Relaxed structures: amorphous Ge30In20As12Te38

A learned potential made each cell by melting and quenching, and DFT then relaxed it at 0 K.

A cell of the glass, with its volume free (12 As, 30 Ge, 20 In and 38 Te atoms), relaxed in r2SCAN+rVV10:
100
Lattice="14.4066 0 0 0 14.4066 0 0 0 14.4066" pbc="T T T"
In 12.498 6.603 0.051
Ge 12.106 2.97 0.213
Ge 4.219 7.864 0.263
Te 5.636 12.501 0.526
Ge 8.747 3.718 0.609
Ge 1.144 2.766 0.701
Ge 4.435 5.491 1.006
Te 8.055 8.18 0.976
Te 1.923 14.369 1.048
In 3.054 11.61 1.412
Te 13.765 4.601 1.631
Te 0.239 8.496 1.583
In 11.906 0.687 1.717
Te 11.483 10.323 1.828
Ge 6.738 4.864 1.87
In 10.693 7.442 2.037
Ge 8.796 10.696 2.066
As 4.142 9.2 2.294
Te 5.991 2.359 2.611
Te 10.116 3.707 2.941
Te 2.605 5.51 3.149
Ge 2.179 8.179 3.369
Te 10.037 13.575 3.392
In 8.475 1.544 3.811
Te 1.419 11.639 3.83
Ge 6.232 9.067 3.886
Te 13.546 1.484 4.237
Te 6.584 6.29 4.249
Te 6.356 12.588 4.504
Ge 12.812 4.099 4.58
Ge 9.153 9.776 4.567
Te 3.196 0.954 4.676
In 11.759 10.42 4.7
Te 9.939 7.266 4.763
Ge 4.325 5.326 5.172
In 3.649 12.517 5.341
Te 13.388 8.086 5.38
Ge 1.474 9.388 5.541
In 5.17 2.764 5.693
In 11.505 0.023 5.784
As 4.631 9.532 5.869
Te 13.445 12.276 6.289
As 7.695 1.601 6.387
In 1.159 1.762 6.37
Te 0.722 4.57 6.399
Te 10.927 3.86 6.723
Ge 4.156 7.271 6.749
Ge 7.153 13.629 6.831
Ge 8.45 10.144 6.918
As 9.382 12.473 7.137
Ge 8.385 6.004 7.183
Ge 9.985 1.488 7.498
Ge 6.128 10.306 7.702
In 12.285 8.367 8.005
Te 3.104 12.702 8.145
As 6.04 6.614 8.17
Te 1.939 7.554 8.206
As 9.466 8.183 8.151
In 13.248 3.604 8.336
As 12.443 11.108 8.41
Te 4.436 2.417 8.457
Ge 5.731 12.59 8.637
Te 14.363 1.029 8.806
Ge 10.359 12.243 9.413
Ge 6.103 8.653 9.496
In 2.502 10.124 9.494
Te 8.542 4.728 9.649
In 5.614 4.555 9.876
Ge 10.119 1.448 10.053
Te 7.473 1.169 10.368
In 2.092 2.762 10.429
As 8.446 8.584 10.391
Te 14.254 11.11 10.357
Te 12.534 4.988 10.618
In 3.002 5.818 10.552
In 13.315 8.143 10.607
As 11.598 13.973 10.644
As 4.164 8.477 11.022
Ge 10.022 10.376 11.086
Ge 6.118 13.244 11.134
Te 3.623 0.086 11.355
Ge 10.346 3.659 11.37
Te 0.73 6.654 12.31
Ge 4.697 11.35 12.602
Te 6.28 5.109 12.696
In 8.743 6.939 12.705
Te 11.619 8.759 12.744
Te 14.154 2.239 12.846
Ge 10.695 13.51 12.894
As 5.608 8.965 12.954
Te 8.825 11.676 12.995
Ge 0.619 14.022 13.037
In 6.77 2.153 13.142
Te 1.926 10.85 13.214
As 10.378 4.948 13.584
Te 3.168 3.921 13.733
Ge 1.886 8.322 13.973
In 4.429 0.713 14.077
Te 9.341 0.989 14.162
Te 12.895 12.909 14.374

A cell of the glass, with its volume free (12 As, 30 Ge, 20 In and 38 Te atoms), relaxed in r2SCAN+rVV10:
100
Lattice="14.3768 0 0 0 14.3768 0 0 0 14.3768" pbc="T T T"
As 3.231 5.441 0.216
Ge 9.183 8.409 0.187
Te 13.712 1.011 0.302
In 14.101 6.937 0.302
Te 6.099 0.415 0.652
Ge 12.072 11.472 0.691
In 4.895 9.623 0.754
Te 7.547 10.502 0.887
Te 10.313 3.313 0.999
Te 6.672 5.425 1.185
Te 3.382 11.994 1.169
Ge 0.602 3.067 1.362
In 7.516 2.74 1.508
Ge 1.369 10.222 1.526
Te 9.993 13.095 1.519
As 2.768 2.038 1.804
Ge 10.934 9.342 1.794
In 11.568 0.976 2.132
Ge 8.534 7.034 2.245
As 3.653 4.229 2.368
Te 14.03 12.136 2.411
Te 12.342 7.094 2.671
Ge 1.534 7.692 2.683
Ge 10.258 5.317 2.825
Te 4.274 8.028 3.086
As 14.047 4.123 3.367
Ge 1.823 5.379 3.632
Ge 7.17 13.454 3.737
In 2.332 12.829 3.986
Te 6.47 1.897 4.061
As 10.493 10.222 4.078
As 2.45 1.243 4.168
As 8.007 10.36 4.183
In 6.153 5.176 4.371
Ge 14.365 8.808 4.377
As 7.793 7.854 4.545
Te 12.494 0.556 4.718
Ge 0.177 2.142 4.685
Te 10.268 3.929 5.059
Ge 10.202 8.064 5.302
In 4.515 9.906 5.252
In 12.862 11.658 5.41
Te 5.067 12.714 5.362
Te 9.125 13.637 5.641
Te 1.744 10.376 5.681
Te 3.28 5.341 5.951
In 11.696 6.004 6.282
Te 14.234 7.193 6.563
Ge 6.205 2.267 6.721
In 3.089 2.41 6.725
In 8.217 11.028 6.865
Te 14.369 3.164 7.119
Te 1.975 13.804 7.317
Te 6.053 8.796 7.386
Ge 8.147 0.874 7.47
Te 7.044 4.745 7.54
Ge 13.143 9.632 7.601
Te 10.391 9.226 7.702
Te 10.442 1.984 8.047
Ge 3.481 6.834 8.329
In 14.06 0.661 8.37
Te 12.216 12.904 8.425
In 9.155 4.029 9.349
Te 11.401 5.732 9.281
Ge 5.225 10.486 9.273
Ge 6.996 14.11 9.342
Te 4.125 2.587 9.448
Ge 5.094 5.053 9.366
Te 2.607 9.889 9.35
Ge 4.715 12.964 9.408
Te 8.454 11.961 9.638
Ge 1.926 12.58 9.812
As 13.481 9.242 10.025
Te 1.465 6.081 10.168
Ge 13.781 11.676 10.182
Te 8.078 7.729 10.433
In 11.074 8.314 10.893
Te 0.464 1.34 11.074
Ge 6.372 9.593 11.343
In 2.251 3.593 11.403
Ge 13.036 4.941 11.498
Ge 6.922 0.847 11.576
Te 10.786 0.222 11.697
In 2.447 8.335 11.732
Ge 5.944 5.008 11.765
Te 8.054 3.32 11.851
Te 4.868 12.486 12.103
In 12.354 2.455 12.45
Ge 7.784 11.35 12.515
In 12.577 12.485 12.485
Te 10.366 10.479 12.622
Ge 4.64 0.894 12.76
In 1.87 13.102 12.787
Ge 7.084 6.909 12.94
As 4.901 8.248 12.85
As 4.31 3.723 13.137
Te 11.542 6.445 13.133
In 8.505 13.911 13.34
Te 0.382 9.501 13.441
As 0.965 4.669 13.9

A cell of the glass, with its volume free (12 As, 30 Ge, 20 In and 38 Te atoms), relaxed in r2SCAN+rVV10:
100
Lattice="14.3824 0 0 0 14.3824 0 0 0 14.3824" pbc="T T T"
Ge 13.141 0.616 0.025
In 3.542 1.521 0.165
Ge 1.58 6.359 0.248
As 13.491 7.125 0.242
In 4.523 9.894 0.29
In 6.729 3.617 0.433
In 10.196 10.975 0.768
As 1.106 0.268 0.872
Te 7.5 11.775 0.998
As 12.023 12.936 1.153
Te 4.133 3.931 1.622
Ge 9.033 4.095 1.692
Te 0.677 10.592 1.669
Te 0.775 3.914 2.097
Ge 12.591 3.429 2.242
In 6.953 14.23 2.425
As 10.579 14.272 2.631
In 12.472 7.397 2.661
In 2.294 7.496 2.694
Te 7.111 6.008 2.953
Ge 13.525 12.242 2.999
Te 10.165 9.038 3.083
In 7.018 9.526 3.121
Te 4.032 9.844 3.052
Te 4.12 14.107 3.232
As 0.426 14.364 3.261
Ge 12.57 1.2 3.359
Te 8.265 1.924 3.885
Te 11.508 5.088 4.086
In 4.095 2.481 4.349
Te 0.103 8.233 4.457
Ge 12.019 10.667 4.543
Ge 10.498 12.684 4.546
Ge 1.604 3.763 4.649
Ge 6.597 3.873 4.684
Te 3.497 5.916 4.878
Te 7.919 12.191 4.951
In 8.895 6.882 5.114
In 14.104 5.565 5.518
In 2.86 13.179 5.718
Te 11.963 1.903 5.925
Te 6.634 8.456 6.187
Te 0.525 11.641 6.168
Ge 5.965 14.192 6.291
Ge 11.23 13.862 6.591
Ge 0.331 1.91 6.749
Te 8.241 4.574 6.72
Te 11.328 7.629 6.856
As 10.989 10.214 6.981
Te 3.456 1.225 7.08
Te 2.641 7.392 7.158
In 8.24 10.487 7.279
Te 4.899 11.863 7.276
Ge 13.22 12.959 7.734
Te 7.621 1.161 8.138
Te 14.265 4.182 8.195
In 6.451 6.47 8.327
Te 5.054 3.858 8.522
Ge 9.64 13.93 8.506
As 0.252 0.258 8.74
Ge 0.197 9.583 8.713
In 2.514 5.108 8.829
Ge 12.438 10.922 8.934
Te 10.823 4.434 9.521
Ge 8.582 11.868 9.485
In 3.687 13.583 9.587
In 11.18 7.222 9.685
Te 8.357 7.628 10.235
Te 1.708 11.214 10.331
Ge 10.698 0.643 10.434
As 13.136 1.193 10.437
As 5.023 7.728 10.461
Te 13.807 7.738 10.633
Ge 10.7 11.377 10.712
Ge 7.151 0.999 10.823
Ge 2.428 7.889 10.767
Ge 5.306 2.715 10.98
Te 6.66 12.76 11.076
In 13.482 3.981 11.221
Ge 6.617 9.425 11.456
Ge 9.221 2.236 11.649
In 8.789 4.918 11.563
Te 2.292 5.257 11.643
Te 2.998 1.643 11.665
As 10.733 13.297 12.192
Ge 13.118 13.838 12.203
As 6.22 4.53 12.322
Ge 0.12 11.798 12.349
Te 10.502 9.527 12.645
Ge 4.696 6.474 12.663
In 13.427 9.402 13.077
As 12.051 5.608 13.307
Te 2.199 8.752 13.358
Te 4.042 12.429 13.627
Te 6.779 8.362 13.988
Ge 12.369 3.138 14.128
Te 9.593 6.117 14.107
Te 6.353 0.884 14.166
Te 9.982 1.841 14.178
Ge 1.539 12.37 14.327

A cell of the glass, with its volume free (12 As, 30 Ge, 20 In and 38 Te atoms), relaxed in r2SCAN+rVV10:
100
Lattice="14.3414 0 0 0 14.3414 0 0 0 14.3414" pbc="T T T"
In 10.55 4.956 0.009
Te 6.685 1.217 0.143
Te 1.106 12.706 0.118
Te 4.261 7.501 0.342
In 11.609 8.552 0.403
Ge 3.533 14.078 0.372
Ge 13.776 0.512 0.458
Ge 10.253 10.786 0.74
Ge 11.436 13.896 0.68
Te 0.13 8.586 1.085
Ge 7.853 10.174 1.322
Te 14.325 4.774 1.487
Ge 3.876 9.929 1.48
In 9.083 0.529 1.589
As 3.341 2.458 1.625
Ge 6.853 3.453 1.595
Ge 8.181 7.39 1.685
Ge 1.461 10.745 2.058
Te 10.744 6.559 2.348
In 4.53 4.823 2.479
Te 11.789 12.017 2.553
Ge 1.293 3.006 2.81
Ge 0.018 0.913 2.85
Te 9.118 3.054 2.941
Te 7.717 12.789 2.894
As 3.566 13.389 2.866
As 5.669 9.758 3.141
As 4.666 1.277 3.446
Te 7.126 6.249 3.993
As 2.944 6.742 4.002
As 1.553 13.855 4.214
Te 12.282 1.18 4.366
As 0.313 11.484 4.422
Ge 5.067 7.855 4.501
Te 13.643 8.68 4.659
In 4.599 11.598 4.676
Te 10.058 9.598 4.802
In 9.777 12.564 4.933
In 7.001 2.043 5.131
As 1.632 3.401 5.21
Ge 2.995 1.384 5.33
Ge 2.332 10.614 5.608
As 13.282 4.833 5.75
Ge 1.661 8.222 5.718
Ge 3.082 5.294 6.017
In 8.762 7.465 6.181
Ge 13.577 2.42 6.336
Te 6.164 13.182 6.275
In 9.2 0.661 6.523
Te 10.704 5.22 6.51
Te 12.827 12.182 6.559
Ge 12.027 9.45 6.737
Te 5.503 4.351 6.829
Te 5.469 8.793 6.896
Ge 1.845 6.703 7.726
As 3.132 1.231 7.766
Ge 14.022 5.58 7.992
Ge 0.533 1.045 8.121
Te 11.382 1.834 8.136
Ge 6.815 6.638 8.105
Te 2.399 11.327 8.152
In 4.537 13.349 8.614
Ge 11.756 6.641 8.683
Ge 4.162 3.235 8.919
Te 10.328 11.862 8.903
In 14.035 11.652 9.045
Te 9.157 8.349 9.122
In 3.274 8.537 9.108
Te 7.6 0.395 9.181
Te 0.349 3.327 9.495
Te 5.977 10.944 9.687
Te 8.181 4.294 9.799
In 11.149 4.238 9.998
Te 13.326 9.135 10.068
Ge 2.927 5.212 10.297
Ge 8.08 12.361 10.259
In 11.357 14.244 10.287
Te 5.247 6.997 10.618
Ge 10.75 9.85 10.808
Ge 5.533 2.291 10.916
Te 14.048 13.69 11.013
Te 4.041 0.033 11.377
Ge 9.086 0.784 11.455
In 8.439 6.761 11.461
Te 2.383 9.861 11.648
In 1.889 1.989 11.844
Te 0.517 5.756 11.8
Ge 7.716 2.805 12.222
In 5.216 9.599 12.22
Te 11.376 6.94 12.402
Te 3.99 3.915 12.515
As 8.343 13.032 12.631
In 13.448 10.922 12.749
Te 11.374 2.748 12.775
Te 7.943 9.314 12.984
As 10.715 12.315 13.146
In 1.774 7.665 13.348
In 14.191 3.152 13.487
Te 7.696 5.283 14.084
Te 5.106 11.761 14.305

A cell of the glass, with its volume free (12 As, 30 Ge, 20 In and 38 Te atoms), relaxed in r2SCAN+rVV10:
100
Lattice="14.4778 0 0 0 14.4778 0 0 0 14.4778" pbc="T T T"
Te 7.918 0.771 0.053
Ge 8.052 12.526 0.294
Te 6.532 7.054 0.441
Ge 12.803 0.65 0.663
Ge 13.656 5.755 0.681
As 10.937 2.178 0.922
In 5.65 10.546 1.127
As 11.683 10.565 1.069
In 14.415 9.719 1.159
Ge 1.899 2.699 1.346
As 9.788 9.078 1.301
Te 4.964 13.632 1.447
As 5.708 3.55 1.593
Ge 2.357 13.053 1.797
Ge 3.085 7.249 1.99
Ge 10.54 5.306 2.089
As 12.419 3.699 2.157
Te 1.334 5.135 2.296
As 5.32 5.85 2.458
Te 2.418 10.417 2.451
In 9.467 1.069 2.929
Ge 11.006 7.62 2.858
Te 8.846 12.728 2.899
Te 13.384 14.162 3.045
In 2.343 1.008 3.446
As 8.615 4.451 3.356
In 11.546 11.772 3.446
Te 13.444 8.229 3.475
Ge 4.809 2.367 3.625
As 7.577 6.598 4.064
In 5.831 13.212 4.133
Ge 12.819 2.153 4.197
Te 5.999 10.354 4.532
Te 6.979 1.3 4.649
As 10.264 4.211 5.171
Te 9.795 7.879 5.176
As 10.647 1.787 5.308
Te 2.516 7.804 5.517
Te 3.269 13.457 5.468
Te 0.697 2.198 5.608
Te 4.448 4.154 5.606
In 3.393 10.497 6.027
Ge 6.747 5.421 6.13
In 11.484 11.827 6.241
Te 8.757 12.719 6.619
In 12.094 5.986 6.779
In 0.652 5.044 6.899
In 7.451 10.129 7.044
Ge 8.745 4.321 7.117
Te 0.702 10.913 7.21
In 3.103 1.469 7.261
Te 12.902 14.028 7.327
Ge 3.418 6.201 7.54
Ge 0.557 8.203 7.494
Te 5.955 7.268 7.778
Ge 9.575 2.204 8.212
Te 11.748 9.694 8.154
As 9.875 6.001 8.476
Te 5.008 11.014 8.462
Te 5.681 1.118 8.568
In 9.066 8.484 8.653
Te 12.108 3.118 8.753
Ge 8.891 14.172 8.858
Ge 11.354 13.588 9.33
Te 1.716 3.442 9.615
Te 2.314 7.713 9.631
Te 1.46 14.308 9.709
In 1.343 11.505 9.903
Te 13.166 6.719 10.128
Ge 11.743 11.311 10.224
In 4.478 2.965 10.304
Ge 3.464 9.94 10.379
Ge 10.955 4.85 10.521
In 4.606 13.432 10.527
Te 8.465 2.95 10.631
Te 5.474 5.435 11.124
Te 8.032 12.717 11.196
Te 12.167 0.588 11.441
As 13.766 10.555 11.448
Ge 1.187 5.375 11.456
Te 8.626 8.718 11.533
Ge 9.903 10.982 11.818
In 9.306 0.755 12.113
Ge 12.99 8.288 12.172
In 1.74 0.65 12.39
Te 4.752 9.486 12.634
Te 4.488 1.451 12.781
Ge 3.438 5.277 12.786
Te 13.787 4.017 13.033
In 7.223 4.166 13.462
In 10.623 7.931 13.505
Te 2.239 12.542 13.531
Ge 12.421 13.365 13.498
Te 0.688 7.806 13.641
Ge 14.216 11.669 13.644
Te 10.195 5.214 13.941
Ge 10.426 12.015 14.026
Ge 3.996 7.298 14.066
Ge 0.268 1.911 14.195
Ge 3.831 3.436 14.472
